Relaxed point defects in ScVO4 (I41/amd)

Each is one defect in a periodic cell, named by the atoms that it adds and removes. Nearby atoms may have rearranged, and its site needn't be the most stable one. Unless it was free, the lattice is the bulk crystal's, which may come from another functional.

O in place of one Sc atom (O49Sc11V12, charge -4, atomic moments summing to 0.9 μB), loosely relaxed in r2SCAN:
72
Lattice="6.78 -6.78 0 3.39 -3.39 9.1763 -3.39 -10.1699 3.0588" pbc="T T T"
V 3.418 -5.145 0.703
Sc 0.021 -1.789 0.725
O -0.034 -3.837 1.102
O 3.52 -10.449 1.689
O 3.47 -6.468 1.772
O 3.437 -3.843 1.806
Sc 3.425 -8.539 2.333
V 0.039 -5.097 2.297
O 1.412 -1.86 2.65
O -1.3 -8.562 2.71
O 5.534 -8.591 2.704
O 1.339 -8.508 2.728
O -1.389 -11.96 3.204
O 1.433 -5.087 3.284
O 1.211 -11.819 3.352
O 5.622 -11.84 3.459
V 6.891 -8.503 3.737
V 0.009 -8.518 3.797
Sc 3.458 -5.014 3.799
O 3.402 -14.233 4.02
O 3.406 -9.662 4.222
O 3.457 -7.07 4.243
O 3.472 -16.8 4.497
O 6.857 -7.153 4.794
O -0.016 -9.804 4.931
O 6.863 -9.765 4.908
O 0.037 -7.175 4.859
V 3.418 -15.313 5.295
Sc 0.284 -11.937 5.254
Sc 6.724 -11.859 5.312
V 3.445 -8.411 5.317
O 2.293 -12.62 5.579
O 2.084 -5.025 5.753
O 4.719 -5.016 5.779
O 4.812 -11.796 6.014
O 2.11 -15.277 6.448
O 4.729 -15.103 6.398
O 4.774 -8.468 6.418
O 2.111 -8.435 6.408
O 1.538 -11.161 6.736
V 3.326 -11.872 6.82
Sc 6.868 -8.473 6.786
Sc 0.019 -8.457 6.857
V 3.386 -5.044 6.859
O 6.87 -13.151 7.266
O -0.024 -13.134 7.253
O 6.828 -10.517 7.332
O -0.504 -10.35 7.521
O 3.362 -6.412 7.872
O 3.401 -13.124 8.008
O 3.385 -3.773 8.005
O 3.526 -10.556 8.053
Sc 3.42 -15.215 8.332
V 0.053 -11.758 8.291
V 6.807 -11.855 8.385
Sc 3.369 -8.542 8.371
O 8.086 -8.503 8.738
O 5.438 -15.019 8.827
O 1.296 -8.515 8.751
O 5.449 -8.485 8.864
O 5.547 -18.793 9.439
O 8.146 -11.834 9.436
O 5.516 -11.864 9.5
O 1.328 -11.792 9.469
Sc 3.419 -11.85 9.836
V 6.771 -15.201 9.892
O 3.469 -16.576 10.249
O 3.366 -13.92 10.339
O 3.353 -9.847 10.439
O 6.672 -16.621 10.777
Sc 6.804 -18.573 11.311
V 3.376 -15.27 11.392

O in place of one V atom (O49Sc12V11, charge +1), loosely relaxed in r2SCAN:
72
Lattice="6.78 -6.78 0 3.39 -3.39 9.1763 -3.39 -10.1699 3.0588" pbc="T T T"
V 3.432 -5.124 0.759
Sc 0.011 -1.633 0.937
O 0.053 -3.732 1.156
O 3.328 -10.596 1.819
O 3.498 -3.789 1.828
O 3.367 -6.395 1.91
Sc 3.382 -8.466 2.276
V -0.002 -5.023 2.299
O -1.3 -8.548 2.664
O 1.301 -8.437 2.739
O 5.467 -8.423 2.756
O 1.29 -1.664 2.791
O 3.386 -13.554 3.191
O 5.432 -11.738 3.331
O 1.313 -11.749 3.428
O 1.295 -5.06 3.437
O -1.304 -11.872 3.466
Sc 3.393 -5.048 3.746
V -0.037 -8.475 3.797
V 6.755 -8.462 3.893
Sc 3.381 -11.64 4.014
O 3.366 -9.623 4.188
O 3.373 -7.041 4.38
O 3.413 -16.246 4.452
O -0.034 -9.765 4.928
O 6.723 -9.815 4.915
O -0.123 -7.164 4.902
O 6.761 -7.236 5.082
Sc -0.014 -11.864 5.346
Sc 6.794 -11.871 5.375
V 3.347 -8.392 5.403
O 3.356 -15.285 5.517
O 4.681 -5.007 5.716
O 2.098 -11.861 5.799
O 4.674 -11.894 5.763
O 2.063 -4.999 5.879
O 2.265 -15.517 6.449
O 4.486 -15.432 6.484
O 4.664 -8.551 6.476
O 2.014 -8.51 6.464
Sc -0.078 -8.488 6.757
V 3.396 -11.901 6.924
Sc 6.767 -8.506 6.919
V 3.417 -5.091 6.896
O 0.019 -13.165 7.228
O 6.79 -13.214 7.311
O 6.74 -10.602 7.319
O -0.004 -10.541 7.341
O 3.424 -6.509 7.793
O 3.391 -13.222 7.971
O 3.392 -10.602 8.033
O 3.437 -3.909 8.203
Sc 3.364 -15.308 8.428
V -0.005 -11.898 8.379
V 6.797 -11.905 8.418
Sc 3.424 -8.511 8.443
O 5.501 -15.249 8.718
O 8.093 -8.616 8.812
O 5.491 -8.501 8.865
O 1.337 -8.487 8.957
O 5.467 -18.79 9.47
O 1.301 -11.942 9.482
O 5.482 -11.898 9.514
O 8.103 -11.881 9.536
V 6.738 -15.263 9.902
Sc 3.391 -11.868 9.962
O 3.388 -13.963 10.377
O 3.379 -9.759 10.417
O 3.429 -16.583 10.468
O 6.568 -16.753 10.948
Sc 6.782 -18.822 11.405
V 3.389 -15.237 11.518

O in place of one V atom (O49Sc12V11, charge +3, atomic moments summing to 1.7 μB), loosely relaxed in r2SCAN:
72
Lattice="6.78 -6.78 0 3.39 -3.39 9.1763 -3.39 -10.1699 3.0588" pbc="T T T"
V 3.449 -5.097 0.735
Sc -0.027 -1.646 0.924
O 0.017 -3.743 1.139
O 3.394 -10.571 1.818
O 3.499 -3.773 1.815
O 3.384 -6.359 1.897
Sc 3.382 -8.396 2.261
V -0.046 -5.027 2.287
O -1.362 -8.527 2.683
O 1.27 -8.442 2.699
O 5.457 -8.427 2.753
O 1.273 -1.538 2.769
O 3.353 -13.555 3.121
O 5.39 -11.757 3.343
O 1.328 -11.776 3.382
O 1.253 -5.065 3.416
O -1.326 -11.866 3.499
Sc 3.298 -5.037 3.712
V -0.06 -8.465 3.761
V 6.753 -8.416 3.882
Sc 3.351 -11.624 4.073
O 3.385 -9.631 4.149
O 3.166 -16.295 4.324
O 3.384 -7.054 4.323
O 6.794 -9.776 4.903
O -0.017 -9.749 4.911
O -0.077 -7.171 4.902
O 6.728 -7.159 5.036
Sc -0.04 -11.856 5.35
Sc 6.722 -11.838 5.346
V 3.461 -8.401 5.35
O 3.396 -15.458 5.382
O 4.528 -4.978 5.585
O 2.074 -11.861 5.806
O 4.644 -11.931 5.776
O 1.962 -5.077 5.887
O 2.439 -15.499 6.314
O 4.77 -8.557 6.406
O 2.199 -8.573 6.502
Sc 0.227 -8.469 6.623
V 3.369 -11.936 6.939
Sc 6.812 -8.515 6.9
V 3.335 -5.137 6.857
O -0.07 -13.135 7.194
O 6.711 -10.615 7.302
O 6.773 -13.265 7.354
O 0.078 -10.491 7.353
O 5.089 -15.314 7.631
O 3.451 -6.547 7.744
O 3.355 -13.263 7.982
O 3.406 -10.632 8.039
O 3.385 -3.961 8.151
V 0.01 -11.874 8.348
V 6.777 -11.917 8.408
Sc 3.482 -8.537 8.419
Sc 3.121 -15.287 8.594
O 8.095 -8.55 8.76
O 5.5 -8.512 8.859
O 1.311 -8.4 8.872
O 5.283 -15.339 8.974
O 5.491 -18.695 9.465
O 1.306 -12.011 9.451
O 5.468 -11.93 9.515
O 8.079 -11.873 9.531
V 6.848 -15.227 9.948
Sc 3.384 -11.87 9.951
O 3.27 -13.97 10.403
O 3.308 -9.756 10.399
O 3.293 -16.573 10.465
O 6.86 -16.755 10.946
Sc 6.763 -18.91 11.325
V 3.346 -15.247 11.545

O in place of one V atom (O49Sc12V11, charge -1), loosely relaxed in r2SCAN:
72
Lattice="6.78 -6.78 0 3.39 -3.39 9.1763 -3.39 -10.1699 3.0588" pbc="T T T"
V 3.405 -5.1 0.76
Sc -0.02 -1.621 0.78
O -0.016 -3.772 1.187
O 3.375 -10.553 1.824
O 3.439 -6.397 1.881
O 3.446 -3.79 1.865
Sc 3.398 -8.498 2.283
V -0.001 -5.079 2.272
O -1.254 -8.478 2.656
O 5.46 -8.473 2.712
O 1.341 -8.462 2.787
O 1.304 -1.694 2.765
O -1.315 -11.895 3.427
O 5.482 -11.852 3.378
O 1.298 -11.828 3.417
O 1.323 -5.091 3.367
Sc 3.398 -11.944 3.839
V -0.012 -8.473 3.821
V 6.755 -8.453 3.829
Sc 3.36 -5.077 3.783
O 3.392 -16.642 4.122
O 3.368 -13.868 4.11
O 3.416 -9.78 4.254
O 3.426 -7.152 4.26
O -0.057 -9.78 4.927
O 6.727 -9.79 4.893
O -0.066 -7.172 4.936
O 6.717 -7.166 4.956
Sc 6.752 -11.861 5.339
V 3.401 -8.474 5.34
Sc -0.011 -11.869 5.386
O 3.394 -15.258 5.729
O 4.667 -5.073 5.696
O 2.066 -11.869 5.812
O 4.689 -11.888 5.789
O 2.042 -5.104 5.766
O 2.06 -8.476 6.406
O 2.314 -15.252 6.541
O 4.689 -8.483 6.471
O 4.466 -15.282 6.567
Sc 0.019 -8.494 6.842
V 3.375 -5.086 6.844
V 3.384 -11.887 6.892
Sc 6.783 -8.487 6.876
O -0.005 -13.189 7.289
O 6.738 -13.199 7.317
O -0.017 -10.553 7.287
O 6.749 -10.575 7.294
O 3.401 -6.4 7.936
O 3.395 -3.761 7.885
O 3.405 -13.178 8.016
O 3.41 -10.549 7.953
V -0.015 -11.87 8.404
V 6.748 -11.879 8.403
Sc 3.382 -8.463 8.401
Sc 3.376 -15.259 8.55
O 5.478 -15.262 8.767
O 1.313 -8.476 8.798
O 8.032 -8.5 8.766
O 5.443 -8.493 8.903
O 5.401 -18.654 9.397
O 1.34 -11.859 9.413
O 8.067 -11.881 9.477
O 5.454 -11.847 9.522
V 6.776 -15.257 9.903
Sc 3.354 -11.865 9.926
O 3.377 -16.568 10.411
O 3.381 -13.952 10.404
O 3.373 -9.785 10.36
O 6.774 -16.58 10.94
V 3.378 -15.257 11.518
Sc 6.778 -18.647 11.843

O in place of one V atom (O49Sc12V11, charge -3), loosely relaxed in r2SCAN:
72
Lattice="6.78 -6.78 0 3.39 -3.39 9.1763 -3.39 -10.1699 3.0588" pbc="T T T"
V 3.369 -5.076 0.714
Sc -0.011 -1.719 0.709
O -0.038 -3.793 1.142
O 6.354 -6.483 1.216
O 3.414 -6.403 1.799
O 3.442 -3.774 1.824
O 3.451 -10.522 1.879
Sc 3.385 -8.487 2.287
V 0.05 -5.08 2.288
O 5.428 -8.614 2.715
O -1.305 -8.473 2.719
O 1.323 -8.465 2.744
O 1.292 -1.699 2.691
Sc 3.354 -15.095 2.806
O 1.403 -5.065 3.334
O 1.317 -11.852 3.391
O -1.3 -11.818 3.428
O 5.551 -11.846 3.419
Sc 3.543 -5.1 3.712
V -0.001 -8.441 3.819
V 6.754 -8.396 3.776
Sc 3.418 -12.048 3.87
O 3.412 -7.154 4.198
O 3.346 -13.902 4.277
O 3.384 -9.786 4.299
O 6.787 -9.75 4.837
O 0.001 -9.753 4.909
O 0.054 -7.107 4.882
O 6.763 -7.184 5.006
Sc 0.005 -11.847 5.335
V 3.427 -8.45 5.332
Sc 6.78 -11.812 5.352
O 3.165 -16.434 5.686
O 4.687 -4.978 5.662
O 2.066 -11.816 5.813
O 4.723 -11.831 5.807
O 2.057 -5.001 5.858
O 2.21 -15.554 6.346
O 4.726 -8.451 6.45
O 2.126 -8.4 6.426
O 4.871 -15.058 6.744
Sc -0.055 -8.46 6.836
Sc 6.826 -8.431 6.808
V 3.392 -11.813 6.881
V 3.436 -4.971 6.852
O 0.036 -13.186 7.239
O 6.798 -13.125 7.305
O -0.02 -10.565 7.26
O 6.739 -10.517 7.282
O 3.417 -10.471 7.934
O 3.447 -6.325 7.926
O 3.376 -13.082 8.021
O 3.439 -3.724 8.031
Sc 3.543 -15.197 8.098
V 0.019 -11.874 8.363
V 6.757 -11.83 8.39
Sc 3.319 -8.403 8.354
O 8.005 -8.461 8.718
O 1.256 -8.452 8.774
O 5.367 -8.491 8.937
O 5.352 -15.327 9.21
O 5.442 -18.667 9.367
O 1.378 -11.818 9.366
O 5.453 -11.857 9.505
O 8.077 -11.886 9.461
Sc 3.352 -11.885 9.939
V 6.812 -15.254 10.005
O 3.342 -13.893 10.438
O 3.362 -9.809 10.423
O 3.27 -16.619 10.507
O 6.921 -16.582 11.061
V 3.387 -15.241 11.472

O in place of one V atom (O49Sc12V11, charge -5), loosely relaxed in r2SCAN:
72
Lattice="6.78 -6.78 0 3.39 -3.39 9.1763 -3.39 -10.1699 3.0588" pbc="T T T"
Sc 0.049 -1.612 0.727
V 3.528 -5.122 0.906
O 0.098 -3.8 1.171
O 3.349 -10.52 1.803
O 3.12 -6.456 1.925
O 3.129 -3.795 1.931
Sc 3.394 -8.492 2.341
V 0.023 -5.082 2.285
O 5.458 -8.539 2.723
O -1.282 -8.395 2.684
O 1.338 -8.458 2.782
O 1.356 -1.822 2.832
Sc 3.38 -15.209 3.291
O 5.456 -11.775 3.297
O -1.269 -11.974 3.397
O 1.303 -11.964 3.443
O 1.242 -5.091 3.492
Sc 3.395 -11.933 3.79
V -0.012 -8.469 3.817
V 6.768 -8.505 3.829
Sc 3.312 -5.073 3.875
O 3.761 -16.823 4.286
O 3.399 -9.772 4.257
O 3.393 -7.168 4.315
O 3.719 -13.656 4.375
O 0.011 -9.827 4.845
O 1.852 -15.296 4.852
O 6.698 -9.824 4.911
O 0.025 -7.151 4.915
O 6.684 -7.18 4.891
Sc -0.004 -11.895 5.359
Sc 6.806 -11.867 5.377
V 3.387 -8.493 5.392
O 4.74 -5.056 5.665
O 2.077 -11.815 5.836
O 2.101 -5.074 5.805
O 4.776 -11.724 5.87
O 1.872 -15.252 6.28
O 4.773 -15.271 6.406
O 2.056 -8.501 6.428
O 4.698 -8.503 6.506
Sc -0.168 -8.498 6.844
V 3.484 -5.07 6.842
V 3.42 -11.855 6.883
Sc 6.808 -8.451 7.008
O 0.007 -10.566 7.249
O 0.028 -13.177 7.324
O 6.821 -13.186 7.339
O 6.806 -10.579 7.31
Sc 3.514 -15.274 7.793
O 3.451 -6.417 7.916
O 3.455 -3.763 7.885
O 3.437 -13.159 8.001
O 3.422 -10.535 7.973
V 6.776 -11.869 8.424
V -0.01 -11.845 8.401
Sc 3.521 -8.462 8.453
O 8.084 -8.512 8.733
O 5.48 -15.282 8.827
O 1.408 -8.5 8.94
O 5.577 -8.509 8.875
O 5.34 -18.626 9.286
O 1.385 -11.81 9.355
O 5.445 -11.869 9.492
O 8.081 -11.806 9.516
V 6.796 -15.279 9.934
Sc 3.335 -11.884 9.94
O 3.389 -16.577 10.398
O 3.459 -9.805 10.392
O 3.412 -13.847 10.557
O 6.738 -16.573 11.015
V 3.415 -15.274 11.473

O in place of one V atom (O49Sc12V11, charge +2, atomic moments summing to 0.9 μB), loosely relaxed in r2SCAN:
72
Lattice="6.78 -6.78 0 3.39 -3.39 9.1763 -3.39 -10.1699 3.0588" pbc="T T T"
V 3.427 -5.105 0.746
Sc -0.025 -1.647 0.902
O 0.013 -3.737 1.138
O 3.338 -10.58 1.79
O 3.493 -3.778 1.826
O 3.374 -6.372 1.905
Sc 3.378 -8.426 2.256
V -0.044 -5.024 2.284
O -1.346 -8.554 2.673
O 1.276 -8.436 2.703
O 5.455 -8.44 2.743
O 1.274 -1.543 2.767
O 3.375 -13.597 3.242
O 5.406 -11.729 3.343
O 1.312 -11.769 3.398
O 1.259 -5.069 3.411
O -1.33 -11.855 3.489
Sc 3.302 -5.047 3.741
V -0.057 -8.464 3.763
V 6.748 -8.424 3.876
Sc 3.361 -11.672 4.046
O 3.386 -9.651 4.155
O 3.163 -16.303 4.318
O 3.389 -7.067 4.327
O 6.791 -9.781 4.9
O -0.03 -9.747 4.911
O -0.105 -7.165 4.899
O 6.69 -7.178 5.036
O 3.404 -15.474 5.382
Sc -0.032 -11.854 5.353
Sc 6.746 -11.841 5.355
V 3.445 -8.417 5.352
O 4.58 -4.991 5.605
O 2.086 -11.871 5.794
O 4.657 -11.94 5.78
O 2.012 -5.038 5.845
O 2.446 -15.501 6.317
O 4.746 -8.562 6.43
O 2.17 -8.549 6.489
Sc 0.162 -8.466 6.65
V 3.373 -11.918 6.936
Sc 6.799 -8.504 6.9
V 3.368 -5.107 6.854
O -0.058 -13.146 7.208
O 6.845 -13.22 7.329
O 6.722 -10.599 7.293
O 0.101 -10.525 7.317
O 5.064 -15.277 7.544
O 3.438 -6.511 7.768
O 3.32 -13.228 7.993
O 3.401 -10.608 8.03
O 3.396 -3.922 8.135
V 0.007 -11.872 8.351
V 6.787 -11.899 8.403
Sc 3.443 -8.517 8.415
Sc 3.216 -15.283 8.57
O 8.066 -8.571 8.762
O 5.325 -15.487 8.936
O 5.472 -8.511 8.878
O 1.287 -8.43 8.881
O 5.481 -18.672 9.464
O 1.299 -11.978 9.46
O 5.465 -11.921 9.497
O 8.081 -11.852 9.534
Sc 3.379 -11.868 9.945
V 6.803 -15.277 9.952
O 3.315 -13.971 10.389
O 3.308 -9.757 10.403
O 3.304 -16.579 10.478
O 6.862 -16.728 11.015
Sc 6.747 -18.841 11.347
V 3.35 -15.242 11.54

O in place of one V atom (O49Sc12V11, charge +4, atomic moments summing to 0.8 μB), loosely relaxed in r2SCAN:
72
Lattice="6.78 -6.78 0 3.39 -3.39 9.1763 -3.39 -10.1699 3.0588" pbc="T T T"
V 3.46 -5.101 0.753
Sc -0.027 -1.765 0.862
O 0.023 -3.804 1.132
O 3.396 -10.57 1.805
O 3.514 -3.78 1.839
O 3.377 -6.355 1.92
Sc 3.376 -8.393 2.258
V -0.064 -5.07 2.297
O -1.376 -8.541 2.68
O 1.269 -8.457 2.701
O 5.458 -8.472 2.717
O 1.259 -1.532 2.726
O 3.351 -13.544 3.101
O 5.366 -11.771 3.341
O 1.34 -11.791 3.399
O 1.222 -5.078 3.439
O -1.315 -11.912 3.481
V -0.065 -8.464 3.753
V 6.746 -8.406 3.85
Sc 3.237 -5.025 3.759
Sc 3.349 -11.604 4.096
O 3.397 -9.622 4.15
O 3.154 -16.227 4.343
O 3.397 -7.047 4.336
O -0.017 -9.746 4.905
O 6.802 -9.749 4.902
O -0.076 -7.165 4.889
O 6.713 -7.118 4.972
O 3.314 -15.383 5.34
Sc -0.041 -11.853 5.346
Sc 6.72 -11.822 5.348
V 3.476 -8.394 5.353
O 4.519 -4.974 5.602
O 2.07 -11.859 5.829
O 4.644 -11.927 5.786
O 1.973 -5.079 5.879
O 2.483 -15.581 6.326
O 4.777 -8.523 6.427
O 2.221 -8.549 6.514
Sc 0.257 -8.448 6.601
Sc 6.808 -8.539 6.903
V 3.331 -5.131 6.875
V 3.372 -11.94 6.951
O -0.117 -13.112 7.2
O 6.758 -13.268 7.35
O 6.713 -10.618 7.29
O 0.062 -10.456 7.348
O 5.098 -15.3 7.629
O 3.445 -6.511 7.822
O 3.362 -13.28 7.989
O 3.411 -10.636 8.046
O 3.386 -3.953 8.16
V -0.006 -11.845 8.337
V 6.767 -11.919 8.404
Sc 3.508 -8.538 8.418
Sc 3.106 -15.286 8.627
O 8.129 -8.565 8.796
O 5.524 -8.516 8.858
O 1.326 -8.384 8.876
O 5.275 -15.29 8.96
O 1.294 -12.017 9.432
O 5.485 -18.64 9.469
O 5.466 -11.932 9.518
O 8.076 -11.876 9.509
V 6.863 -15.221 9.941
Sc 3.381 -11.894 9.95
O 3.336 -16.587 10.45
O 3.267 -13.988 10.415
O 3.292 -9.802 10.426
O 6.927 -16.755 10.941
Sc 6.774 -18.91 11.273
V 3.366 -15.271 11.546

O in place of one V atom (O49Sc12V11, charge -2, atomic moments summing to 0.9 μB), loosely relaxed in r2SCAN:
72
Lattice="6.78 -6.78 0 3.39 -3.39 9.1763 -3.39 -10.1699 3.0588" pbc="T T T"
V 3.379 -5.071 0.735
Sc 0.007 -1.723 0.736
O -0.013 -3.783 1.159
O 6.371 -6.392 1.251
O 3.409 -6.39 1.83
O 3.416 -3.766 1.841
O 3.469 -10.499 1.853
Sc 3.382 -8.476 2.307
V 0.04 -5.083 2.289
Sc 3.36 -15.065 2.699
O 5.45 -8.564 2.732
O -1.302 -8.496 2.711
O 1.292 -1.67 2.699
O 1.318 -8.473 2.753
O -1.301 -11.83 3.413
O 1.321 -11.838 3.377
O 5.531 -11.85 3.4
O 1.375 -5.083 3.368
Sc 3.455 -5.088 3.747
V -0.013 -8.458 3.822
V 6.767 -8.454 3.813
Sc 3.415 -12.039 3.862
O 3.372 -13.906 4.206
O 3.426 -7.143 4.217
O 3.389 -9.773 4.279
O -0.024 -9.766 4.919
O 6.795 -9.795 4.865
O 0.01 -7.133 4.901
O 6.714 -7.204 4.987
V 3.416 -8.454 5.335
Sc 6.779 -11.854 5.363
Sc 0.006 -11.847 5.351
O 3.144 -16.312 5.687
O 4.696 -4.996 5.668
O 2.07 -11.843 5.805
O 4.717 -11.841 5.8
O 2.076 -5.021 5.853
O 2.227 -15.426 6.283
O 2.101 -8.427 6.41
O 4.707 -8.469 6.469
O 4.773 -15.221 6.708
Sc 6.807 -8.447 6.846
V 3.392 -11.842 6.879
Sc -0.077 -8.477 6.856
V 3.443 -4.978 6.869
O 0.012 -13.185 7.262
O 6.775 -13.149 7.316
O 0.013 -10.565 7.282
O 6.752 -10.535 7.298
O 3.457 -6.331 7.931
O 3.393 -13.124 8.004
O 3.41 -10.511 7.954
O 3.434 -3.728 8.049
Sc 3.485 -15.229 8.244
Sc 3.356 -8.427 8.342
V 0.013 -11.873 8.387
V 6.773 -11.842 8.404
O 8.007 -8.452 8.733
O 1.311 -8.436 8.776
O 5.398 -8.482 8.919
O 5.431 -15.223 9.036
O 5.429 -18.638 9.386
O 1.366 -11.852 9.399
O 8.102 -11.859 9.472
O 5.47 -11.843 9.516
Sc 3.364 -11.88 9.931
V 6.837 -15.209 9.958
O 3.336 -16.581 10.433
O 3.371 -13.916 10.397
O 3.37 -9.808 10.418
O 6.879 -16.55 10.995
V 3.394 -15.238 11.468

O in place of one V atom (O49Sc12V11, charge -4, atomic moments summing to 0.9 μB), loosely relaxed in r2SCAN:
72
Lattice="6.78 -6.78 0 3.39 -3.39 9.1763 -3.39 -10.1699 3.0588" pbc="T T T"
Sc 0.035 -1.623 0.725
V 3.444 -5.13 0.835
O 0.064 -3.799 1.164
O 3.364 -10.558 1.845
O 3.187 -6.464 1.88
O 3.216 -3.789 1.872
Sc 3.4 -8.521 2.319
V 0.008 -5.083 2.274
O 5.457 -8.536 2.726
O -1.27 -8.431 2.678
O 1.343 -8.463 2.77
O 1.355 -1.817 2.81
Sc 3.42 -15.2 3.2
O 5.462 -11.789 3.316
O -1.279 -11.921 3.393
O 1.304 -11.932 3.428
O 1.256 -5.083 3.455
Sc 3.392 -11.92 3.811
V 0.001 -8.466 3.817
V 6.773 -8.495 3.818
Sc 3.276 -5.072 3.893
O 3.629 -16.797 4.302
O 3.395 -9.757 4.266
O 3.405 -7.15 4.288
O 3.668 -13.679 4.355
O 0.01 -9.806 4.87
O 6.709 -9.809 4.908
O 6.692 -7.185 4.907
O 0.02 -7.143 4.903
O 1.953 -15.297 5.011
Sc 0.002 -11.871 5.351
Sc 6.798 -11.858 5.366
V 3.395 -8.467 5.381
O 4.744 -5.049 5.685
O 2.082 -11.812 5.819
O 2.1 -5.061 5.791
O 4.77 -11.727 5.852
O 1.913 -15.268 6.346
O 2.074 -8.472 6.438
O 4.755 -15.271 6.482
O 4.703 -8.488 6.494
V 3.478 -5.053 6.846
V 3.419 -11.85 6.875
Sc -0.174 -8.499 6.854
Sc 6.812 -8.457 6.937
O 0.046 -13.184 7.29
O 6.813 -13.18 7.325
O 0.011 -10.569 7.267
O 6.811 -10.566 7.317
Sc 3.565 -15.266 7.949
O 3.448 -6.393 7.926
O 3.453 -3.741 7.886
O 3.428 -13.152 7.992
O 3.417 -10.533 7.967
V 0.001 -11.863 8.397
V 6.777 -11.873 8.416
Sc 3.435 -8.457 8.414
O 8.081 -8.508 8.788
O 5.478 -15.287 8.884
O 1.383 -8.502 8.915
O 5.523 -8.517 8.875
O 5.364 -18.651 9.308
O 1.385 -11.829 9.362
O 5.45 -11.885 9.487
O 8.08 -11.847 9.513
Sc 3.347 -11.89 9.929
V 6.806 -15.304 9.96
O 3.388 -16.6 10.414
O 3.433 -9.807 10.385
O 3.421 -13.88 10.497
O 6.758 -16.621 11.007
V 3.411 -15.272 11.465

Sc in place of one O atom (O47Sc13V12, charge +1, atomic moments summing to 1.8 μB), loosely relaxed in r2SCAN:
72
Lattice="6.78 -6.78 0 3.39 -3.39 9.1763 -3.39 -10.1699 3.0588" pbc="T T T"
Sc 0.231 -2.1 0.686
V 3.166 -4.944 0.757
Sc 5.233 -6.644 1.146
O 0.108 -4.044 1.107
O 3.27 -6.539 1.628
O 3.489 -10.553 1.902
O 3.237 -3.753 1.994
Sc 3.215 -8.551 2.302
V 0.044 -5.245 2.354
O 5.494 -8.267 2.567
O 1.297 -1.732 2.716
O -1.367 -8.674 2.762
O 1.242 -8.645 2.753
O -1.173 -11.937 3.44
O 1.421 -11.885 3.386
O 5.508 -11.827 3.403
O 1.333 -5.144 3.476
Sc 3.471 -11.809 3.824
V -0.07 -8.541 3.846
V 6.753 -8.414 3.785
Sc 3.385 -4.997 3.955
O 3.55 -13.874 4.063
O 3.314 -7.108 4.147
O 3.39 -9.73 4.222
O 6.691 -9.738 4.86
O -0.071 -7.176 4.877
O 6.811 -7.146 4.915
O -0.034 -9.803 4.998
V 3.333 -8.388 5.269
Sc 0.022 -11.872 5.427
Sc 6.825 -11.859 5.363
V 3.405 -14.87 5.456
O 2.093 -11.843 5.805
O 4.712 -11.818 5.804
O 4.713 -4.975 5.762
O 2.081 -4.888 5.894
O 1.898 -15.449 6.075
O 4.666 -8.38 6.319
O 2.052 -8.411 6.395
O 4.664 -15.299 6.523
Sc 6.712 -8.502 6.807
V 3.398 -11.839 6.906
Sc -0.035 -8.466 6.869
V 3.438 -4.831 6.985
O 6.773 -13.16 7.248
O 0 -13.095 7.339
O 6.742 -10.552 7.337
O -0.032 -10.505 7.396
O 3.35 -13.191 7.969
O 3.382 -10.542 8.02
O 3.543 -6.314 7.986
Sc 3.402 -8.391 8.218
V 6.734 -11.9 8.383
Sc 3.437 -15.257 8.52
V -0.042 -11.823 8.466
O 5.457 -8.467 8.606
O 3.266 -3.733 8.581
O 5.509 -15.146 8.847
O 1.364 -8.398 8.774
O 8.174 -8.473 9.093
O 5.43 -12.007 9.487
O 1.279 -11.927 9.545
O 8.078 -11.932 9.474
O 5.441 -18.704 9.587
V 6.857 -15.178 9.888
Sc 3.366 -11.976 9.941
O 3.5 -16.613 10.386
O 3.422 -14.024 10.371
O 3.382 -10.039 10.623
O 6.841 -16.54 10.87
Sc 6.806 -18.513 11.424
V 3.507 -15.313 11.491

Sc in place of one O atom (O47Sc13V12, charge +3, atomic moments summing to 1.8 μB), loosely relaxed in r2SCAN:
72
Lattice="6.78 -6.78 0 3.39 -3.39 9.1763 -3.39 -10.1699 3.0588" pbc="T T T"
Sc 0.215 -2.081 0.56
V 3.218 -4.928 0.739
O 0.114 -3.972 1.071
Sc 5.257 -6.51 1.574
O 3.495 -10.495 1.807
O 3.324 -6.402 1.885
O 3.29 -3.679 1.901
V 0.034 -5.17 2.329
Sc 3.144 -8.54 2.379
O 1.126 -1.608 2.558
O 1.147 -8.573 2.721
O -1.447 -8.585 2.794
O 5.289 -8.237 2.841
O 1.394 -11.795 3.34
O -1.198 -11.867 3.385
O 5.487 -11.84 3.368
O 1.311 -5.107 3.462
Sc 3.432 -11.86 3.733
V 6.709 -8.444 3.803
V -0.136 -8.487 3.87
Sc 3.383 -5.059 3.866
O 3.395 -13.983 4.155
O 3.292 -9.782 4.198
O 3.199 -7.135 4.296
O 6.75 -9.789 4.837
O -0.035 -9.781 4.959
O -0.058 -7.158 4.955
O 6.831 -7.2 4.952
V 3.309 -8.486 5.317
Sc 6.838 -11.865 5.375
Sc -0.072 -11.826 5.42
O 4.728 -5.021 5.733
V 3.456 -14.323 5.848
O 4.707 -11.871 5.762
O 2.075 -11.843 5.762
O 2.128 -4.945 5.859
O 2.02 -15.387 6.196
O 4.675 -8.527 6.329
O 4.701 -15.346 6.385
O 2.071 -8.581 6.492
V 3.387 -11.827 6.837
Sc 6.72 -8.537 6.798
Sc -0.013 -8.483 6.879
V 3.466 -4.975 6.896
O -0.063 -13.142 7.302
O -0.064 -10.557 7.327
O 6.775 -10.59 7.291
O 6.912 -13.162 7.382
O 3.319 -13.413 7.605
O 3.476 -6.407 7.858
O 3.406 -10.679 8.097
O 3.491 -3.799 8.191
Sc 3.42 -8.551 8.29
V -0.036 -11.861 8.42
V 6.871 -11.843 8.445
Sc 3.459 -15.368 8.561
O 5.49 -8.539 8.619
O 5.528 -15.19 8.772
O 1.384 -8.502 8.851
O 8.256 -8.681 9.157
O 1.304 -11.893 9.483
O 5.52 -11.912 9.504
O 5.457 -18.665 9.571
O 8.243 -11.684 9.554
V 6.835 -15.188 9.884
Sc 3.387 -11.903 10.015
O 3.433 -13.999 10.261
O 3.5 -16.619 10.422
O 3.407 -9.93 10.529
O 6.78 -16.487 10.992
Sc 6.749 -18.501 11.338
V 3.491 -15.249 11.452
